Relaxed structures from a DFT study of the aqueous cleavage of the Si-N bond of Si(NH2)F2-N(SiH3)2 (a cluster model of silicon nitride) by water (helped by H3PO4); 3 further explicit waters

They can include metastable forms and fragments. Learned potentials proposed many of the starting structures.

The reactants' complex (2 F, 19 H, 2 N, 8 O, 1 P and 3 Si atoms, singlet), relaxed in B3LYP-D4 in a continuum of water:
35
pbc="F F F"
N 1.151 0.335 1.209
Si -0.184 0.793 2.282
F -1.032 -0.522 2.567
F 0.541 1.134 3.662
N -1.144 2.033 1.694
Si -0.416 3.53 1.085
Si -2.916 1.998 1.766
O 1.713 -2.317 1.517
O -1.983 1.339 -1.921
P -0.965 0.278 -1.687
O -1.486 -0.663 -0.499
O -0.911 -0.657 -2.985
O 0.449 0.724 -1.339
O -0.15 -2.986 -0.344
O 2.693 -0.65 -1.965
O 0.985 -2.553 -2.759
H 2.003 0.887 1.379
H 1.427 -0.689 1.33
H -0.827 4.665 1.941
H -0.842 3.773 -0.308
H 1.052 3.339 1.161
H -3.367 2.053 3.176
H -3.447 0.781 1.122
H -3.36 3.215 1.049
H 2.595 -2.571 1.205
H 1.081 -2.681 0.848
H 0.894 0.475 0.174
H -0.996 -1.528 -0.401
H -0.221 -1.377 -2.96
H -0.696 -3.785 -0.273
H 0.263 -3.009 -1.243
H 1.901 -0.081 -1.78
H 3.193 -0.18 -2.649
H 1.241 -3.143 -3.485
H 1.761 -1.962 -2.569

The products' complex (2 F, 19 H, 2 N, 8 O, 1 P and 3 Si atoms, singlet), relaxed in B3LYP-D4 in a continuum of water:
35
pbc="F F F"
N -0.166 2.896 -0.095
Si 1.655 2.226 -0.243
F 1.463 1.644 1.284
F 3.225 1.619 -0.312
N -0.36 -0.604 2.15
Si -2.092 -0.305 2.175
Si 0.459 -1.595 3.348
O 2.12 3.804 -0.422
O -1.777 -2.623 -1.39
P -0.571 -1.762 -1.424
O 0.378 -2.177 -2.606
O -0.987 -0.254 -1.594
O 0.36 -1.842 -0.159
O -4.309 -1.596 -0.961
O 2.571 -0.686 -2.721
O 1.117 1.281 -1.498
H -0.272 3.552 0.685
H -0.456 3.399 -0.94
H -2.399 0.654 1.09
H -2.779 -1.596 1.949
H -2.546 0.259 3.472
H 1.806 -1.939 2.839
H -0.358 -2.817 3.529
H 0.594 -0.9 4.653
H 0.031 -1.379 0.685
H -0.216 0.398 -1.558
H 0.171 0.252 1.94
H 3.074 3.942 -0.522
H -4.711 -1.522 -1.839
H 1.771 0.669 -1.913
H -0.855 2.151 0.052
H 2.912 -0.494 -3.61
H 3.323 -1.055 -2.23
H -3.406 -1.95 -1.131
H 1.231 -1.65 -2.68

An intermediate (2 F, 19 H, 2 N, 8 O, 1 P and 3 Si atoms, singlet), relaxed in B3LYP-D4 in a continuum of water:
35
pbc="F F F"
N 0.043 -2.431 0.136
Si -1.023 -0.841 0.024
F -1.375 -1.249 -1.606
F -2.381 -1.718 0.516
N -2.167 0.754 -0.207
Si -1.575 1.952 -1.44
Si -2.588 1.541 1.375
O 3.119 -1.268 2.405
O 2.326 1.506 0.075
P 1.842 0.234 -0.706
O 2.124 0.624 -2.201
O 2.524 -1.026 -0.272
O 0.307 0.15 -0.558
O -0.641 -0.385 1.649
O 0.505 -0.852 -3.631
O 1.538 1.016 2.488
H -0.183 -3.104 -0.602
H -0.087 -2.913 1.03
H -0.539 2.789 -0.811
H -1.127 1.279 -2.666
H -2.756 2.794 -1.748
H -3.148 0.552 2.31
H -1.413 2.266 1.884
H -3.643 2.528 1.032
H 4.075 -1.172 2.533
H -0.222 -0.991 -2.987
H 2.065 1.431 1.064
H 0.69 0.559 2.249
H 1.05 -2.211 0.053
H -1.068 -0.924 2.329
H 2.984 -1.232 1.427
H 0.096 -0.394 -4.381
H -3.051 0.378 -0.581
H 1.545 0.092 -2.843
H 2.154 0.266 2.66

An intermediate (2 F, 19 H, 2 N, 8 O, 1 P and 3 Si atoms, singlet), relaxed in B3LYP-D4 in a continuum of water:
35
pbc="F F F"
N 1.07 1.281 -1.331
Si -0.281 0.022 -1.245
F -1.094 1.119 -0.199
F 0.703 -1.033 -2.117
N -1.539 0.054 -2.42
Si -1.422 -0.998 -3.822
Si -2.911 1.129 -2.206
O -0.235 -1.076 0.053
O 0.063 2.345 1.987
P 1.399 1.546 2.385
O 2.106 2.593 3.369
O 2.226 1.29 1.16
O 1.048 0.356 3.242
O 1.442 -2.836 0.419
O 2.371 -1.967 2.75
O -1.176 -0.832 2.359
H 0.711 2.229 -1.493
H 1.763 1.083 -2.06
H -2.673 -0.842 -4.601
H -0.288 -0.635 -4.705
H -1.3 -2.423 -3.435
H -2.488 2.545 -2.092
H -3.765 1.005 -3.411
H -3.733 0.77 -1.026
H 0.482 -1.877 0.146
H -0.692 -0.916 0.984
H -0.431 1.941 1.241
H 2.478 3.372 2.921
H 1.582 1.321 -0.405
H 1.032 -3.709 0.524
H 1.802 -2.584 1.322
H 2.194 -2.549 3.504
H 1.897 -1.12 2.956
H -1.928 -0.225 2.439
H -0.411 -0.376 2.805

An intermediate (2 F, 19 H, 2 N, 8 O, 1 P and 3 Si atoms, singlet), relaxed in B3LYP-D4 in a continuum of water:
35
pbc="F F F"
N -1.516 1.565 -0.975
Si -1.159 1.249 0.82
F -0.992 2.931 1.023
F -1.252 -0.425 0.431
N -2.475 1.138 1.936
Si -3.287 -0.399 2.171
Si -2.982 2.575 2.805
O 0.464 1.007 1.183
O 1.29 -1.372 -2.631
P 1.81 -0.056 -1.95
O 1.954 -0.404 -0.412
O 3.248 0.133 -2.521
O 0.967 1.147 -2.18
O 4.882 -1.8 -2.129
O -0.985 -2.162 -1.675
O 3.699 -2.525 0.209
H 4.774 -2.511 -2.78
H -1.839 2.52 -1.163
H -4.381 -0.18 3.147
H -3.9 -0.907 0.92
H -2.389 -1.438 2.729
H -4.065 2.174 3.735
H -3.527 3.62 1.906
H -1.887 3.156 3.619
H 0.943 1.809 1.445
H 4.233 -2.35 0.999
H 0.401 -1.715 -2.269
H 1.391 0.141 0.229
H -0.631 1.423 -1.523
H 4.537 -2.168 -1.273
H -2.208 0.917 -1.367
H -1.129 -1.592 -0.891
H -0.954 -3.068 -1.33
H 3.057 -1.787 0.163
H 3.906 -0.65 -2.401

An intermediate (2 F, 19 H, 2 N, 8 O, 1 P and 3 Si atoms, singlet), relaxed in B3LYP-D4 in a continuum of water:
35
pbc="F F F"
N 4.187 1.336 0.109
Si 2.389 0.909 -0.396
F 2.852 -0.658 -0.483
F 2.616 1.807 -1.739
N 0.657 0.393 -1.107
Si 0.71 -0.942 -2.345
Si -0.343 1.802 -1.682
O 1.238 -2.334 1.546
O -1.339 -0.301 3.275
P -1.423 0.338 1.802
O -0.648 1.623 1.72
O -0.947 -0.765 0.881
O -2.944 0.688 1.56
O 1.842 1.542 0.984
O -4.502 -1.368 1.132
O -2.611 -2.309 -0.589
H 4.316 2.345 0.248
H 4.454 0.886 0.992
H 0.845 -2.223 -1.632
H 1.835 -0.669 -3.257
H -0.578 -0.88 -3.07
H -1.754 1.446 -1.443
H 0.058 3.011 -0.944
H -0.07 1.939 -3.127
H -3.57 -0.1 1.432
H 0.46 -1.774 1.323
H -1.59 0.311 3.988
H -1.963 -1.739 -0.102
H 4.879 1.046 -0.591
H 0.873 1.564 1.261
H 1.917 -2.061 0.911
H -3.951 -1.795 0.426
H 0.118 -0.039 -0.312
H -5.331 -1.114 0.698
H -2.68 -1.914 -1.471

An intermediate (2 F, 19 H, 2 N, 8 O, 1 P and 3 Si atoms, singlet), relaxed in B3LYP-D4 in a continuum of water:
35
pbc="F F F"
N -0.269 2.192 0.054
Si -0.272 0.671 0.944
F 1.143 1.195 1.798
F -1.613 0.131 -0.009
N -1.113 0.329 2.426
Si -2.705 -0.393 2.364
Si -0.337 0.696 3.95
O 0.036 0.688 -3.815
O 2.227 -2.404 -0.405
P 2.147 -0.92 0.045
O 2.821 -1.006 1.478
O 2.825 0.052 -0.863
O 0.635 -0.587 0.229
O 0.843 -2.962 -2.453
O -1.253 -1.219 -2.349
O 1.349 1.885 -1.946
H 0.061 -2.351 -2.433
H -1.168 2.464 -0.344
H -3.713 0.485 1.722
H -2.71 -1.711 1.683
H -3.148 -0.621 3.762
H -0.002 2.134 4.089
H 0.885 -0.11 4.188
H -1.298 0.364 5.032
H -0.504 0.003 -3.347
H -0.602 1.264 -4.263
H 1.69 -2.637 -1.263
H 2.669 -0.197 2.004
H 0.12 2.988 0.561
H 1.313 -2.755 -3.276
H 0.653 2.046 -1.132
H -1.416 -0.799 -1.476
H -2.115 -1.541 -2.655
H 1.995 1.185 -1.594
H 0.825 1.443 -2.706

An intermediate (2 F, 19 H, 2 N, 8 O, 1 P and 3 Si atoms, singlet), relaxed in B3LYP-D4 in a continuum of water:
35
pbc="F F F"
N 0.176 1.917 -0.574
Si -0.493 0.525 0.461
F -1.612 0.269 -0.809
F 0.759 0.9 1.574
N -1.735 0.786 1.625
Si -1.321 1.349 3.236
Si -3.406 0.48 1.178
O 2.233 -0.893 3.088
O 1.061 -2.868 -1.21
P 1.397 -1.873 -0.161
O 1.859 -2.572 1.157
O 2.567 -0.892 -0.527
O 0.15 -0.991 0.179
O 0.518 -0.325 -4.348
O -1.057 -1.803 -2.691
O 2.012 0.765 -2.433
H -0.352 -2.279 -2.195
H -0.561 2.401 -1.1
H -0.516 0.36 3.991
H -0.597 2.641 3.202
H -2.59 1.561 3.972
H -4.223 0.619 2.407
H -3.599 -0.895 0.662
H -3.916 1.455 0.184
H 1.723 -0.143 2.723
H 1.767 -1.144 3.901
H 0.991 -0.934 -4.936
H 2.024 -1.952 1.952
H 0.68 2.62 -0.022
H 1.511 0.361 -3.2
H 0.856 1.564 -1.29
H -1.362 -1.124 -2.061
H -0.086 -0.9 -3.807
H 2.736 1.287 -2.811
H 2.406 -0.275 -1.319

An intermediate (2 F, 19 H, 2 N, 8 O, 1 P and 3 Si atoms, singlet), relaxed in B3LYP-D4 in a continuum of water:
35
pbc="F F F"
N -1.4 1.992 1.9
Si -1.161 0.932 0.293
F -2.84 0.972 0.03
F -1.024 2.368 -0.589
N -1.305 -0.634 1.178
Si -2.824 -1.464 1.155
Si 0.033 -1.237 2.096
O -0.923 0.059 -1.354
O 3.033 0.596 0.319
P 1.916 1.702 0.513
O 1.92 2.6 -0.791
O 2.223 2.536 1.697
O 0.591 0.914 0.562
O 0.099 -2.416 -1.47
O 1.085 1.058 -2.798
O 2.468 -1.019 -1.72
H -0.168 -2.882 -2.279
H -1.273 2.995 1.729
H -3.328 -1.719 -0.219
H -3.903 -0.777 1.916
H -2.647 -2.798 1.79
H 0.567 -0.244 3.065
H -0.443 -2.391 2.906
H 1.166 -1.742 1.28
H -0.283 0.504 -1.976
H -0.627 -0.891 -1.303
H 1.703 -1.629 -1.589
H 1.614 2.127 -1.617
H -0.742 1.734 2.641
H -0.012 -3.063 -0.755
H -2.341 1.874 2.287
H 1.098 1.267 -3.744
H 1.693 0.291 -2.655
H 2.846 -0.058 -0.42
H 3.189 -1.557 -2.082
